Relaxed crystal structures

BiInO4 (Cmmm), relaxed in r2SCAN:
{"group": "Cmmm", "cell": {"a": 6.801, "b": 7.058, "c": 3.35}, "sites": [["Bi", "2a", 0, 0, 0], ["In", "2c", 0.5, 0, 0.5], ["O", "4g", 0.3032, 0, 0], ["O", "4j", 0, 0.1908, 0.5]]}

BiInO4 (P2/c), relaxed in r2SCAN:
{"group": "P2/c", "cell": {"a": 4.947, "b": 5.88, "c": 5.398, "beta": 91.64}, "sites": [["Bi", "2e", 0, 0.1746, 0.25], ["In", "2f", 0.5, 0.6723, 0.25], ["O", "4g", 0.2282, 0.9008, 0.4303], ["O", "4g", 0.2662, 0.3967, 0.4186]]}

InNbO3 (R-3), relaxed in r2SCAN:
{"group": "R-3", "cell": {"a": 5.295, "c": 21.829}, "sites": [["In", "6c", 0, 0, 0.1157], ["Nb", "6c", 0, 0, 0.3419], ["O", "18f", 0.0029, 0.3751, 0.9499]]}

AuIn3O6 (P-1), relaxed in r2SCAN:
{"group": "P-1", "cell": {"a": 3.349, "b": 5.416, "c": 6.965, "alpha": 88.51, "beta": 78.31, "gamma": 89.07}, "sites": [["Au", "1a", 0, 0, 0], ["In", "1b", 0, 0, 0.5], ["In", "2i", 0.3833, 0.5277, 0.7626], ["O", "2i", 0.1161, 0.1949, 0.2225], ["O", "2i", 0.1775, 0.6714, 0.0937], ["O", "2i", 0.4716, 0.2551, 0.5409]]}

In3GaO6 (R-3), relaxed in r2SCAN:
{"group": "R-3", "cell": {"a": 8.945, "c": 10.583}, "sites": [["In", "18f", 0.0426, 0.2667, 0.2067], ["Ga", "3a", 0, 0, 0], ["Ga", "3b", 0, 0, 0.5], ["O", "18f", 0.0241, 0.2038, 0.4026], ["O", "18f", 0.0267, 0.1852, 0.8828]]}

In3GaO6 (Ia-3), no spin, relaxed in r2SCAN:
{"group": "Ia-3", "cell": {"a": 9.935}, "sites": [["Ga", "8b", 0.25, 0.25, 0.25], ["In", "24d", 0.4636, 0, 0.25], ["O", "48e", 0.3833, 0.1631, 0.3792]]}

InSbO4 (P2/c), relaxed in r2SCAN:
{"group": "P2/c", "cell": {"a": 4.817, "b": 5.768, "c": 5.234, "beta": 92.93}, "sites": [["Sb", "2e", 0, 0.1609, 0.25], ["In", "2f", 0.5, 0.6698, 0.25], ["O", "4g", 0.218, 0.9003, 0.4369], ["O", "4g", 0.259, 0.3814, 0.4045]]}

InNbO3 (I41md), relaxed in r2SCAN:
{"group": "I4_1md", "cell": {"a": 7.509, "c": 10.64}, "sites": [["In", "8b", 0, 0.2693, 0], ["Nb", "8b", 0, 0.2509, 0.4641], ["O", "4a", 0, 0, 0.1332], ["O", "4a", 0, 0, 0.5079], ["O", "16c", 0.1861, 0.1891, 0.3257]]}
